Relaxed surfaces of InSiS3 (P1)

Miller indices refer to the conventional cell with roughly a = 6.2 Å, b = 6.2 Å, c = 6.2 Å, alpha = 100.2°, beta = 100.2°, gamma = 100.2°. A slab's termination, or an adsorbate's site, needn't be the most stable one. Unless it was free, the lattice is the bulk crystal's, which may come from another functional.

A (100) slab (6 In, 18 S and 6 Si atoms), relaxed in r2SCAN+rVV10 with the first 13 atoms held:
30
Lattice="6.0809 0 0 -1.251 6.1779 0 0 0 32.0089" pbc="T T F"
In 4.633 2.924 11.632
S 4.53 0.557 12.315
S -0.27 4.118 13.432
In 1.739 1.169 14.407
S 2.804 4.429 15.092
Si 4.827 3.693 15.241
S 4.862 1.614 15.586
S -0.213 4.894 16.705
Si 1.79 4.105 16.973
S 1.632 2.067 17.469
In 3.97 1.368 17.894
S 2.616 5.179 18.577
S 5.148 2.562 19.694
S 0.402 5.432 7.163
In 1.995 3.253 8.003
S 3.477 5.992 8.825
Si -0.554 5.248 8.968
S -0.593 3.147 9.341
S 1.66 0.229 10.542
Si 2.431 5.687 10.694
S 2.302 3.637 11.201
In -0.083 5.526 20.242
Si 4.227 2.068 21.528
S 2.162 2.716 21.46
S 3.075 6.15 21.735
S 5.247 3.239 23.025
Si 1.162 2.453 23.369
In 2.037 5.824 23.944
S 0.972 0.483 24.087
S 2.019 3.582 24.925

A (02-1) slab (16 In, 48 S and 16 Si atoms), relaxed in r2SCAN+rVV10 with the first 24 atoms held:
80
Lattice="12.82 0 0 3.1939 12.573 0 0 0 26.0703" pbc="T T F"
Si 4.513 4.591 12.24
In 13.773 5.528 12.205
Si 6.11 10.878 12.24
In 15.37 11.815 12.205
Si 11.319 2.768 12.295
Si 12.916 9.055 12.295
S 6.024 3.193 12.671
S 7.621 9.479 12.671
S 2.638 3.823 12.787
S 4.235 10.11 12.787
S 12.894 1.513 12.918
In 8.252 5.467 12.925
S 14.491 7.8 12.918
In 9.849 11.753 12.925
S 9.356 2.215 13.008
S 10.953 8.502 13.008
S 3.332 0.261 13.062
S 11.621 4.702 13.063
S 4.929 6.547 13.062
S 13.218 10.989 13.063
In 5.873 2.881 15.124
In 7.47 9.168 15.124
Si 9.433 1.944 15.159
Si 11.03 8.231 15.159
S 10.639 1.362 7.344
S 6.096 6.219 7.384
S 7.494 10.009 7.507
In 0.441 1.665 8.133
S 10.473 6.821 8.433
S 4.861 0.886 8.634
In 4.849 8.421 8.572
In 8.618 8.416 9.056
Si 7.86 11.379 9.126
Si 10.484 0.919 9.333
In 7.008 1.738 9.33
Si 6.388 5.512 9.276
S 7.85 3.983 9.571
Si 12.128 7.198 9.553
S 13.492 5.697 9.697
S 15.168 12.011 9.75
S 8.66 0.164 10.115
S 4.44 4.949 10.132
S 11.095 2.858 10.196
S 12.566 9.154 10.153
S 9.479 10.517 10.153
S 5.941 11.293 10.162
S 7.101 7.123 10.531
Si 3.459 0.104 15.206
Si 4.988 6.396 15.204
In 13.492 3.014 15.366
S 11.004 0.612 15.578
S 12.499 6.791 15.618
S 9.139 7.437 15.655
In 14.475 9.196 15.702
S 2.981 5.784 15.82
S 7.587 1.256 15.854
S 8.181 11.415 15.903
S 4.622 12.147 15.901
S 3.718 2.035 16.026
S 9.875 3.942 15.992
S 5.293 8.349 15.991
S 11.528 10.136 16.017
S 6.427 5.119 16.056
Si 4.63 11.317 17.837
In 10.629 0.129 17.922
Si 2.814 5.931 17.92
Si 10.301 3.855 18.023
In 12.286 6.631 18.083
Si 11.375 9.955 18.24
S 13.985 4.833 18.521
In 6.74 7.475 18.458
S 6.155 10.469 18.798
S 15.635 11.221 18.781
In 8.622 12.092 18.829
S 10.151 5.681 18.933
S 9.483 9.463 18.852
S 11.772 11.925 18.937
S 12.995 8.764 18.951
S 10.879 2.312 19.189
S 3.94 6.978 19.154
